Relaxed crystal structures

Sr2LaO3 (P-6m2), relaxed in r2SCAN:
{"group": "P-6m2", "cell": {"a": 3.6, "c": 9.274}, "sites": [["Sr", "2g", 0, 0, 0.3324], ["La", "1c", "1/3", "2/3", 0], ["O", "1d", "1/3", "2/3", 0.5], ["O", "2i", "2/3", "1/3", 0.1715]]}

Sr2LaO3 (P-3m1), relaxed in r2SCAN:
{"group": "P-3m1", "cell": {"a": 3.62, "c": 9.031}, "sites": [["La", "1a", 0, 0, 0], ["Sr", "2d", "2/3", "1/3", 0.3355], ["O", "2d", "1/3", "2/3", 0.1674], ["O", "1b", 0, 0, 0.5]]}

Sr2LaO3 (I4/mmm), relaxed in r2SCAN:
{"group": "I4/mmm", "cell": {"a": 3.641, "c": 15.446}, "sites": [["La", "2a", 0, 0, 0], ["Sr", "4e", 0, 0, 0.3324], ["O", "2b", 0, 0, 0.5], ["O", "4e", 0, 0, 0.1644]]}

Sr2LaO3 (P-3m1), relaxed in r2SCAN:
{"group": "P-3m1", "cell": {"a": 3.644, "c": 116.21}, "sites": [["La", "1a", 0, 0, 0], ["La", "2d", "2/3", "1/3", 0.0256], ["La", "2d", "1/3", "2/3", 0.0512], ["La", "2c", 0, 0, 0.0768], ["La", "2d", "2/3", "1/3", 0.1022], ["La", "2d", "1/3", "2/3", 0.1281], ["La", "2c", 0, 0, 0.1532], ["Sr", "2d", "2/3", "1/3", 0.1794], ["Sr", "2d", "1/3", "2/3", 0.205], ["Sr", "2c", 0, 0, 0.2306], ["Sr", "2d", "2/3", "1/3", 0.2563], ["Sr", "2d", "1/3", "2/3", 0.2819], ["Sr", "2c", 0, 0, 0.3076], ["Sr", "2d", "2/3", "1/3", 0.3332], ["Sr", "2d", "1/3", "2/3", 0.3589], ["Sr", "2c", 0, 0, 0.3846], ["Sr", "2d", "2/3", "1/3", 0.4102], ["Sr", "2d", "1/3", "2/3", 0.4359], ["Sr", "2c", 0, 0, 0.4615], ["Sr", "2d", "2/3", "1/3", 0.4872], ["O", "2d", "1/3", "2/3", 0.0129], ["O", "2c", 0, 0, 0.0383], ["O", "2d", "2/3", "1/3", 0.064], ["O", "2d", "1/3", "2/3", 0.0895], ["O", "2c", 0, 0, 0.1152], ["O", "2d", "2/3", "1/3", 0.1407], ["O", "2d", "1/3", "2/3", 0.1665], ["O", "2c", 0, 0, 0.1921], ["O", "2d", "2/3", "1/3", 0.2178], ["O", "2d", "1/3", "2/3", 0.2434], ["O", "2c", 0, 0, 0.2691], ["O", "2d", "2/3", "1/3", 0.2948], ["O", "2d", "1/3", "2/3", 0.3204], ["O", "2c", 0, 0, 0.3461], ["O", "2d", "2/3", "1/3", 0.3717], ["O", "2d", "1/3", "2/3", 0.3974], ["O", "2c", 0, 0, 0.423], ["O", "2d", "2/3", "1/3", 0.4487], ["O", "2d", "1/3", "2/3", 0.4743], ["O", "1b", 0, 0, 0.5]]}

Sr2LaO3 (C2/m), relaxed in r2SCAN:
{"group": "C2/m", "cell": {"a": 15.457, "b": 15.471, "c": 7.286, "beta": 135}, "sites": [["La", "4i", 0.1619, 0, -0.002], ["La", "4g", 0, 0.162, 0], ["La", "4i", 0.1619, 0, 0.4877], ["Sr", "2b", 0, 0.5, 0], ["Sr", "8j", 0.3334, 0.1664, 0.0001], ["Sr", "4h", 0, 0.167, 0.5], ["Sr", "2d", 0, 0.5, 0.5], ["Sr", "8j", 0.3345, 0.167, 0.5017], ["O", "2a", 0, 0, 0], ["O", "8j", 0.1663, 0.1669, 0.0007], ["O", "4i", 0.3319, 0, -0.0026], ["O", "4g", 0, 0.3317, 0], ["O", "2c", 0, 0, 0.5], ["O", "8j", 0.1662, 0.1667, 0.498], ["O", "4i", 0.3329, 0, 0.4998], ["O", "4h", 0, 0.3338, 0.5]]}

Sr13La6O19 (R-3), relaxed in r2SCAN:
{"group": "R-3", "cell": {"a": 15.889, "c": 8.923}, "sites": [["La", "18f", 0.0171, 0.1364, 0.1619], ["Sr", "3b", 0, 0, 0.5], ["Sr", "18f", 0.1579, 0.2632, 0.4998], ["Sr", "18f", 0.0517, 0.4202, 0.4994], ["O", "3a", 0, 0, 0], ["O", "18f", 0.1577, 0.2629, 0.0001], ["O", "18f", 0.3159, 0.5263, -0.0006], ["O", "18f", 0.0541, 0.4223, -0.0021]]}

Sr2LaO3 (R-3m), relaxed in r2SCAN:
{"group": "R-3m", "cell": {"a": 3.828, "c": 55.666}, "sites": [["La", "6c", 0, 0, 0.3045], ["Sr", "6c", 0, 0, 0.416], ["Sr", "6c", 0, 0, 0.1347], ["O", "6c", 0, 0, 0.3495], ["O", "6c", 0, 0, 0.0573], ["O", "6c", 0, 0, 0.2245]]}

Sr2LaO3 (P63/mmc), relaxed in r2SCAN:
{"group": "P6_3/mmc", "cell": {"a": 3.627, "c": 18.221}, "sites": [["La", "2b", 0, 0, 0.25], ["Sr", "4f", "2/3", "1/3", 0.0818], ["O", "2a", 0, 0, 0], ["O", "4f", "1/3", "2/3", 0.1633]]}

Sr2LaO3 (P-3m1), relaxed in r2SCAN:
{"group": "P-3m1", "cell": {"a": 3.823, "c": 92.976}, "sites": [["La", "2d", "2/3", "1/3", 0.0173], ["La", "2d", "1/3", "2/3", 0.0509], ["La", "2d", "2/3", "1/3", 0.0856], ["La", "2d", "1/3", "2/3", 0.1192], ["La", "2d", "2/3", "1/3", 0.1538], ["Sr", "2d", "1/3", "2/3", 0.1861], ["Sr", "2c", 0, 0, 0.2171], ["Sr", "2d", "2/3", "1/3", 0.248], ["Sr", "2d", "1/3", "2/3", 0.279], ["Sr", "2c", 0, 0, 0.31], ["Sr", "2d", "2/3", "1/3", 0.3409], ["Sr", "2d", "1/3", "2/3", 0.3719], ["Sr", "2c", 0, 0, 0.4032], ["Sr", "2d", "1/3", "2/3", 0.4427], ["Sr", "2d", "2/3", "1/3", 0.4809], ["O", "2d", "1/3", "2/3", 0.0097], ["O", "2c", 0, 0, 0.0341], ["O", "2d", "2/3", "1/3", 0.0586], ["O", "2d", "1/3", "2/3", 0.0779], ["O", "2c", 0, 0, 0.1024], ["O", "2d", "2/3", "1/3", 0.1268], ["O", "2d", "1/3", "2/3", 0.1462], ["O", "2c", 0, 0, 0.1708], ["O", "2d", "2/3", "1/3", 0.2016], ["O", "2d", "1/3", "2/3", 0.2326], ["O", "2c", 0, 0, 0.2635], ["O", "2d", "2/3", "1/3", 0.2945], ["O", "2d", "1/3", "2/3", 0.3255], ["O", "2c", 0, 0, 0.3566], ["O", "2d", "2/3", "1/3", 0.3877]]}

Sr2LaO3 (Pnma), relaxed in r2SCAN:
{"group": "Pnma", "cell": {"a": 10.665, "b": 3.734, "c": 12.415}, "sites": [["Sr", "4c", 0.7535, 0.25, 0.6375], ["La", "4c", 0.4403, 0.25, 0.1232], ["Sr", "4c", 0.3667, 0.25, 0.6217], ["O", "4c", 0.251, 0.25, 0.2159], ["O", "4c", 0.1511, 0.25, 0.4954], ["O", "4c", 0.474, 0.25, 0.7932]]}

Sr2LaO3 (I4/mmm), relaxed in r2SCAN:
{"group": "I4/mmm", "cell": {"a": 3.645, "c": 201.166}, "sites": [["La", "2a", 0, 0, 0], ["La", "4e", 0, 0, 0.0258], ["La", "4e", 0, 0, 0.0512], ["La", "4e", 0, 0, 0.0765], ["La", "4e", 0, 0, 0.4359], ["La", "4e", 0, 0, 0.4618], ["La", "4e", 0, 0, 0.4874], ["Sr", "4e", 0, 0, 0.1025], ["Sr", "4e", 0, 0, 0.1281], ["Sr", "4e", 0, 0, 0.1538], ["Sr", "4e", 0, 0, 0.1794], ["Sr", "4e", 0, 0, 0.2051], ["Sr", "4e", 0, 0, 0.2308], ["Sr", "4e", 0, 0, 0.2564], ["Sr", "4e", 0, 0, 0.2821], ["Sr", "4e", 0, 0, 0.3077], ["Sr", "4e", 0, 0, 0.3334], ["Sr", "4e", 0, 0, 0.3591], ["Sr", "4e", 0, 0, 0.3847], ["Sr", "4e", 0, 0, 0.4103], ["O", "4e", 0, 0, 0.0129], ["O", "4e", 0, 0, 0.0386], ["O", "4e", 0, 0, 0.0638], ["O", "4e", 0, 0, 0.0895], ["O", "4e", 0, 0, 0.1153], ["O", "4e", 0, 0, 0.1409], ["O", "4e", 0, 0, 0.1666], ["O", "4e", 0, 0, 0.1923], ["O", "4e", 0, 0, 0.2179], ["O", "4e", 0, 0, 0.2436], ["O", "4e", 0, 0, 0.2692], ["O", "4e", 0, 0, 0.2949], ["O", "4e", 0, 0, 0.3206], ["O", "4e", 0, 0, 0.3462], ["O", "4e", 0, 0, 0.3719], ["O", "4e", 0, 0, 0.3975], ["O", "4e", 0, 0, 0.4228], ["O", "4e", 0, 0, 0.4489], ["O", "4e", 0, 0, 0.4747], ["O", "2b", 0, 0, 0.5]]}

Sr2LaO3 (P4/nmm), relaxed in r2SCAN:
{"group": "P4/nmm", "origin": 2, "cell": {"a": 3.644, "c": 61.92}, "sites": [["Sr", "2c", 0.25, 0.25, 0.0208], ["Sr", "2c", 0.25, 0.25, 0.1042], ["Sr", "2c", 0.25, 0.25, 0.1876], ["Sr", "2c", 0.25, 0.25, 0.271], ["Sr", "2c", 0.25, 0.25, 0.6875], ["Sr", "2c", 0.25, 0.25, 0.7707], ["Sr", "2c", 0.25, 0.25, 0.8541], ["Sr", "2c", 0.25, 0.25, 0.9375], ["La", "2c", 0.25, 0.25, 0.3554], ["La", "2c", 0.25, 0.25, 0.4373], ["La", "2c", 0.25, 0.25, 0.52], ["La", "2c", 0.25, 0.25, 0.6045], ["O", "2c", 0.25, 0.25, 0.0625], ["O", "2c", 0.25, 0.25, 0.1459], ["O", "2c", 0.25, 0.25, 0.2294], ["O", "2c", 0.25, 0.25, 0.3132], ["O", "2c", 0.25, 0.25, 0.3965], ["O", "2c", 0.25, 0.25, 0.4782], ["O", "2c", 0.25, 0.25, 0.5621], ["O", "2c", 0.25, 0.25, 0.647], ["O", "2c", 0.25, 0.25, 0.7291], ["O", "2c", 0.25, 0.25, 0.8124], ["O", "2c", 0.25, 0.25, 0.8958], ["O", "2c", 0.25, 0.25, 0.9792]]}
